Relaxed point defects in NiPtP4 (P21/c)

Each is one defect in a periodic cell, named by the atoms that it adds and removes. Nearby atoms may have rearranged, and its site needn't be the most stable one. Unless it was free, the lattice is the bulk crystal's, which may come from another functional.

P in place of one Ni atom (Ni17P73Pt18, charge +1), loosely relaxed in r2SCAN:
108
Lattice="-11.191 0 5.5933 -5.5928 11.197 -0.0044 0.0107 -5.5985 -11.2042" pbc="T T T"
P -5.004 -0.661 -9.058
P -3.467 -3.387 -9.001
P -3.465 2.199 -8.997
P -4.979 4.895 -8.969
Ni -5.582 -2.797 -8.405
Pt -2.788 0 -8.403
Ni -5.589 2.79 -8.392
Pt -8.389 5.6 -8.402
P -6.16 -4.935 -7.756
P -7.697 -2.2 -7.808
P -2.11 -2.201 -7.8
P -7.709 3.386 -7.804
P -6.164 6.262 -7.754
P -6.169 0.656 -7.744
P -10.587 -2.14 -6.263
P -4.997 -2.137 -6.255
P -10.591 3.459 -6.263
P -8.978 -4.98 -6.225
P -9.065 0.593 -6.207
P -3.475 0.592 -6.204
P -5.001 3.449 -6.243
P -9.058 6.189 -6.205
Pt -8.373 -2.787 -5.6
Pt -2.792 -2.8 -5.602
Ni -11.181 0.003 -5.61
Ni -5.589 0.002 -5.602
Pt -13.981 2.794 -5.605
Pt -8.384 2.797 -5.605
Pt -2.791 2.8 -5.604
Ni -11.175 5.6 -5.612
Ni -5.585 5.591 -5.603
P -6.169 -3.452 -4.951
P -13.299 -0.585 -5.012
P -7.705 -0.585 -5.005
P -2.117 -0.592 -5.013
P -11.767 2.139 -4.961
P -13.292 5.006 -5
P -7.703 5.001 -5.005
P -6.176 7.729 -4.962
P -11.785 -3.377 -4.91
P -6.179 2.134 -4.946
P -10.6 -0.656 -3.457
P -5.012 -0.665 -3.461
P -10.603 4.933 -3.465
P -5.008 4.93 -3.461
P -9.056 -3.388 -3.396
P -9.064 2.206 -3.407
P -3.476 2.207 -3.406
P -9.07 7.797 -3.411
Ni -11.176 -2.785 -2.796
Ni -5.59 -2.799 -2.805
Pt -8.384 0.001 -2.808
Pt -2.801 -0.003 -2.819
Ni -11.183 2.799 -2.813
Ni -5.59 2.8 -2.801
Pt -13.973 5.601 -2.794
Pt -8.389 5.598 -2.806
Ni -5.597 8.384 -2.818
P -7.703 -2.198 -2.203
P -11.765 0.669 -2.154
P -13.297 3.391 -2.208
P -7.709 3.392 -2.207
P -11.762 6.264 -2.154
P -6.173 6.255 -2.157
P -7.718 8.986 -2.218
P -6.17 0.666 -2.149
P -10.598 -2.13 -0.652
P -10.594 3.465 -0.668
P -5.006 3.46 -0.654
P -4.989 8.976 -0.704
P -10.605 9.05 -0.664
P -9.071 0.598 -0.609
P -3.481 0.593 -0.614
P -14.656 6.192 -0.6
P -9.068 6.185 -0.609
P -3.474 6.185 -0.602
Ni -11.188 0.008 -0.012
Ni -5.598 -0.001 -0.002
P 0 0 0.001
Pt -8.389 2.803 -0.009
Pt -2.793 2.806 -0.009
Ni -11.184 5.597 -0.013
Ni -5.592 5.596 -0.004
Pt -13.981 8.399 -0.012
Pt -8.401 8.387 -0.014
P -7.715 -0.59 0.591
P -6.182 2.139 0.649
P -11.772 2.15 0.629
P -13.298 5.007 0.59
P -7.708 5.006 0.593
P -11.776 7.736 0.64
P -6.187 7.739 0.648
P -7.795 10.58 0.611
P -10.609 -0.663 2.139
P -10.604 4.943 2.13
P -10.614 10.534 2.141
P -9.064 2.212 2.19
P -14.663 7.8 2.186
P -9.076 7.798 2.194
Pt -8.385 -0.003 2.789
Ni -11.184 2.809 2.777
Pt -13.986 5.598 2.789
Pt -8.392 5.598 2.795
Ni -11.191 8.396 2.79
P -11.795 0.704 3.355
P -13.308 3.399 3.383
P -11.769 6.26 3.443
P -13.306 8.985 3.387

P in place of one Pt atom (Ni18P73Pt17, charge +1), loosely relaxed in r2SCAN:
108
Lattice="-11.191 0 5.5933 -5.5928 11.197 -0.0044 0.0107 -5.5985 -11.2042" pbc="T T T"
Ni 0.012 -5.598 -11.202
P -5.005 -0.662 -9.062
P -5.01 4.903 -9.089
P -3.461 -3.394 -9.009
P -3.468 2.232 -8.997
Ni -5.581 -2.799 -8.407
Pt -2.784 0.004 -8.404
Ni -5.591 2.797 -8.399
Pt -8.373 5.592 -8.416
P -6.161 -4.932 -7.754
P -7.701 -2.204 -7.812
P -2.113 -2.204 -7.807
P -6.172 0.659 -7.753
P -7.704 3.39 -7.808
P -6.128 6.252 -7.757
P -10.587 -2.139 -6.264
P -4.991 -2.135 -6.264
P -10.589 3.463 -6.261
P -5.01 3.454 -6.253
P -9.058 -5.008 -6.184
P -9.061 0.59 -6.213
P -3.468 0.591 -6.201
P -9.054 6.191 -6.216
Pt -8.372 -2.799 -5.612
Pt -2.789 -2.798 -5.606
Ni -11.179 -0.002 -5.614
Ni -5.587 -0.001 -5.607
Pt -13.98 2.803 -5.609
Pt -8.385 2.796 -5.608
Pt -2.803 2.798 -5.601
Ni -11.18 5.608 -5.616
Ni -5.589 5.588 -5.601
P -11.776 -3.455 -4.965
P -6.166 -3.454 -4.96
P -13.299 -0.591 -5.016
P -7.707 -0.592 -5.012
P -2.113 -0.592 -5.001
P -11.764 2.134 -4.968
P -13.275 4.998 -5.018
P -7.714 5.004 -5.002
P -6.178 7.732 -4.957
P -6.183 2.133 -4.949
P -10.6 -0.66 -3.466
P -5.003 -0.659 -3.459
P -10.639 4.945 -3.46
P -5.014 4.93 -3.459
P -9.085 -3.391 -3.425
P -9.062 2.203 -3.406
P -3.473 2.202 -3.4
P -9.064 7.806 -3.411
Ni -11.176 -2.794 -2.806
Ni -5.583 -2.797 -2.814
Pt -8.391 -0.003 -2.81
Pt -2.793 -0.002 -2.801
Ni -11.19 2.794 -2.813
Ni -5.594 2.798 -2.806
P -13.98 5.598 -2.812
Pt -8.394 5.605 -2.802
Ni -5.595 8.393 -2.808
P -7.707 -2.232 -2.217
P -11.766 0.659 -2.154
P -6.171 0.662 -2.151
P -13.282 3.391 -2.195
P -7.714 3.393 -2.204
P -6.178 6.256 -2.153
P -7.71 8.989 -2.208
P -11.758 6.294 -2.128
P -10.601 -2.136 -0.651
P -10.591 3.454 -0.654
P -5.004 3.459 -0.655
P -10.593 9.057 -0.665
P -5.009 9.051 -0.661
P -9.067 0.589 -0.604
P -3.473 0.59 -0.602
P -14.685 6.197 -0.605
P -9.068 6.192 -0.609
P -3.473 6.192 -0.608
Ni -11.186 0 -0.006
Ni -5.591 -0.002 -0.002
Pt -8.387 2.796 -0.002
Pt -2.799 2.8 -0.007
Ni -11.187 5.597 -0.01
Ni -5.595 5.599 -0.006
Pt -13.976 8.391 -0.016
Pt -8.389 8.397 -0.007
P -7.713 -0.595 0.599
P -11.779 2.138 0.644
P -6.182 2.139 0.646
P -13.308 5.006 0.565
P -7.714 5.006 0.592
P -11.768 7.744 0.649
P -7.71 10.602 0.595
P -6.185 7.737 0.651
P -10.606 -0.667 2.141
P -10.603 4.934 2.139
P -10.6 10.538 2.14
P -9.066 2.201 2.2
P -14.664 7.807 2.191
P -9.068 7.805 2.194
Pt -8.389 -0.006 2.804
Ni -11.188 2.799 2.792
Pt -13.988 5.604 2.781
Pt -8.393 5.599 2.792
Ni -11.183 8.401 2.796
P -11.773 0.663 3.445
P -13.31 3.397 3.385
P -11.77 6.264 3.443
P -13.304 8.987 3.389

One P vacancy (Ni18P71Pt18, charge -3), relaxed in r2SCAN:
107
Lattice="-11.191 0 5.5933 -5.5928 11.197 -0.0044 0.0107 -5.5985 -11.2042" pbc="T T T"
P -4.997 -0.669 -9.061
P -5.007 4.928 -9.062
P -3.445 -3.383 -9.001
P -3.468 2.199 -9.001
Ni -5.578 -2.798 -8.407
Pt -2.783 -0.006 -8.401
Ni -5.592 2.785 -8.415
Pt -8.373 5.601 -8.414
P -6.162 -4.925 -7.751
P -7.699 -2.207 -7.811
P -2.041 -2.208 -7.816
P -6.162 0.657 -7.757
P -7.705 3.394 -7.812
P -6.161 6.289 -7.769
P -10.596 -2.144 -6.25
P -4.965 -2.136 -6.261
P -10.592 3.466 -6.252
P -5.009 3.463 -6.279
P -9.064 -5.007 -6.211
P -9.059 0.588 -6.2
P -3.459 0.59 -6.197
P -9.034 6.209 -6.21
Pt -8.378 -2.8 -5.604
Pt -2.732 -2.779 -5.618
Ni -11.176 -0.006 -5.59
Ni -5.584 -0.002 -5.606
Pt -13.972 2.799 -5.604
Pt -8.383 2.805 -5.604
Pt -2.802 2.818 -5.606
Ni -11.167 5.607 -5.608
Ni -5.58 5.588 -5.616
P -5.955 7.85 -5.059
P -11.781 -3.494 -5.016
P -6.16 -3.449 -4.956
P -13.294 -0.596 -5.01
P -7.703 -0.593 -5.002
P -2.068 -0.573 -5.008
P -6.17 2.141 -4.963
P -13.292 5.011 -5.014
P -7.683 5.022 -5.011
P -11.761 2.135 -4.95
P -5.012 -0.661 -3.462
P -10.599 4.931 -3.462
P -5.014 4.946 -3.477
P -9.083 -3.395 -3.405
P -10.607 -0.713 -3.397
P -9.065 2.196 -3.4
P -3.471 2.209 -3.411
P -9.029 7.806 -3.431
Ni -11.207 -2.856 -2.944
Ni -5.588 -2.799 -2.807
Pt -8.389 -0.01 -2.795
Pt -2.792 -0.004 -2.811
Ni -11.182 2.79 -2.803
Ni -5.592 2.803 -2.812
Pt -13.978 5.595 -2.816
Pt -8.385 5.597 -2.813
Ni -5.574 8.407 -2.792
P -7.754 -2.22 -2.183
P -6.174 0.663 -2.157
P -13.303 3.388 -2.212
P -7.713 3.389 -2.209
P -11.764 6.263 -2.164
P -6.17 6.279 -2.185
P -7.691 8.986 -2.223
P -11.758 0.623 -2.107
P -10.614 3.465 -0.652
P -5.018 3.464 -0.666
P -10.607 9.07 -0.675
P -5.001 9.058 -0.661
P -9.11 0.551 -0.599
P -3.477 0.592 -0.61
P -14.689 6.205 -0.619
P -9.071 6.194 -0.612
P -3.476 6.189 -0.596
Ni -5.597 0.005 -0.015
Ni 0.001 -0.012 -0.026
Ni -11.223 0.141 0.039
Pt -8.4 2.791 -0.008
Pt -2.801 2.799 -0.023
Ni -11.19 5.618 -0.018
Ni -5.599 5.601 -0.013
Pt -13.981 8.369 0.022
Pt -8.395 8.402 -0.013
P -7.726 -0.601 0.594
P -6.187 2.137 0.638
P -13.321 5.029 0.58
P -7.719 5.009 0.589
P -6.179 7.739 0.635
P -7.71 10.608 0.586
P -11.797 2.201 0.668
P -11.775 7.759 0.653
P -10.608 -0.663 2.073
P -10.618 4.957 2.143
P -10.606 10.544 2.137
P -9.074 2.212 2.197
P -14.671 7.802 2.202
P -9.077 7.807 2.196
Pt -8.395 0.002 2.794
Ni -11.19 2.83 2.798
Pt -13.991 5.601 2.795
Pt -8.394 5.6 2.796
Ni -11.193 8.411 2.797
P -11.757 0.657 3.418
P -13.31 3.396 3.381
P -13.312 8.995 3.398
P -11.778 6.275 3.458

Ni in place of one P atom (Ni19P71Pt18, charge -3), relaxed in r2SCAN:
108
Lattice="-11.191 0 5.5933 -5.5928 11.197 -0.0044 0.0107 -5.5985 -11.2042" pbc="T T T"
P -4.993 -0.672 -9.054
P -5.004 4.911 -9.062
P -3.448 -3.397 -9.005
P -3.461 2.193 -8.993
Ni -5.575 -2.803 -8.406
Pt -8.38 -0.002 -8.398
Pt -2.776 -0.014 -8.394
Ni -5.588 2.776 -8.407
Pt -8.372 5.592 -8.41
P -7.695 -2.211 -7.803
P -2.043 -2.223 -7.822
P -7.704 3.384 -7.804
P -6.158 6.26 -7.764
P -6.161 -4.929 -7.748
P -6.159 0.652 -7.747
P -10.592 -2.143 -6.255
P -4.972 -2.144 -6.255
P -5.006 3.456 -6.266
P -9.063 -5.016 -6.203
P -9.064 0.578 -6.187
P -3.457 0.588 -6.189
P -10.594 3.453 -6.246
P -9.039 6.196 -6.206
Pt -8.376 -2.809 -5.6
Pt -2.739 -2.787 -5.617
Ni -11.172 -0.018 -5.581
Ni -5.584 -0.01 -5.598
Pt -13.967 2.791 -5.6
Pt -8.384 2.795 -5.597
Pt -2.8 2.819 -5.595
Ni -11.167 5.598 -5.603
Ni -5.58 5.588 -5.614
P -5.999 7.848 -5.056
P -11.78 -3.499 -5.024
P -6.16 -3.461 -4.952
P -13.284 -0.605 -5.005
P -7.704 -0.6 -4.991
P -2.073 -0.573 -4.996
P -6.17 2.133 -4.954
P -13.289 5.001 -5.008
P -7.686 5.013 -5.007
P -11.761 2.116 -4.938
P -5.009 -0.667 -3.456
P -10.594 4.921 -3.46
P -5.012 4.937 -3.466
P -9.076 -3.413 -3.407
P -9.065 2.19 -3.391
P -3.472 2.206 -3.402
P -9.031 7.802 -3.423
P -10.599 -0.748 -3.326
Ni -11.204 -2.906 -2.959
Pt -8.383 -0.017 -2.78
Pt -2.794 -0.007 -2.8
Ni -11.177 2.787 -2.788
Ni -5.591 2.798 -2.801
Pt -13.974 5.586 -2.808
Pt -8.382 5.592 -2.806
Ni -11.174 8.394 -2.807
Ni -5.575 8.403 -2.794
P -7.733 -2.23 -2.186
P -13.295 3.381 -2.201
P -7.711 3.385 -2.201
P -11.759 6.257 -2.158
P -6.165 6.27 -2.169
P -7.69 8.983 -2.214
P -11.758 0.616 -2.081
P -6.172 0.659 -2.149
Ni -10.677 -1.964 -0.848
P -5.014 3.457 -0.655
P -4.998 9.046 -0.657
P -10.602 9.062 -0.664
P -9.109 0.557 -0.579
P -3.478 0.585 -0.603
P -10.606 3.478 -0.639
P -14.683 6.2 -0.611
P -9.065 6.19 -0.605
P -3.47 6.181 -0.586
Ni -5.597 0 -0.006
Pt -8.396 2.796 0.004
Pt -2.801 2.791 -0.022
Ni -11.185 5.616 -0.008
Ni -5.596 5.595 -0.005
Pt -13.985 8.376 0.01
Pt -8.39 8.397 -0.006
Ni -5.593 11.174 -0.024
Ni -11.219 0.154 0.086
P -7.721 -0.601 0.603
P -6.185 2.132 0.647
P -13.318 5.026 0.588
P -7.712 5.009 0.601
P -11.773 7.748 0.648
P -6.175 7.732 0.644
P -7.706 10.601 0.591
P -11.79 2.211 0.687
P -10.608 -0.661 2.106
P -10.616 4.955 2.15
P -10.607 10.537 2.139
P -9.071 2.21 2.206
P -14.67 7.803 2.199
P -9.075 7.803 2.201
Pt -8.393 -0.001 2.801
Ni -11.186 2.831 2.806
Pt -13.989 5.599 2.8
Ni -11.194 8.398 2.796
P -11.76 0.66 3.438
P -13.307 3.395 3.388
P -13.309 8.989 3.398
P -11.777 6.277 3.468
